Relaxed crystal structures

BeSiN2 (Pna21), no spin, relaxed in r2SCAN:
{"group": "Pna2_1", "cell": {"a": 4.971, "b": 5.741, "c": 4.673}, "sites": [["Be", "4a", 0.083, 0.6253, 0], ["Si", "4a", 0.085, 0.1251, -0.0003], ["N", "4a", 0.079, 0.1221, 0.3741], ["N", "4a", 0.0848, 0.6281, 0.3795]]}

ZnSiN2 (Pna21), no spin, relaxed in r2SCAN:
{"group": "Pna2_1", "cell": {"a": 5.235, "b": 6.254, "c": 5.022}, "sites": [["Zn", "4a", 0.0836, 0.6245, 0], ["Si", "4a", 0.0727, 0.1251, 0.0009], ["N", "4a", 0.0555, 0.0988, 0.3468], ["N", "4a", 0.1076, 0.6519, 0.4055]]}
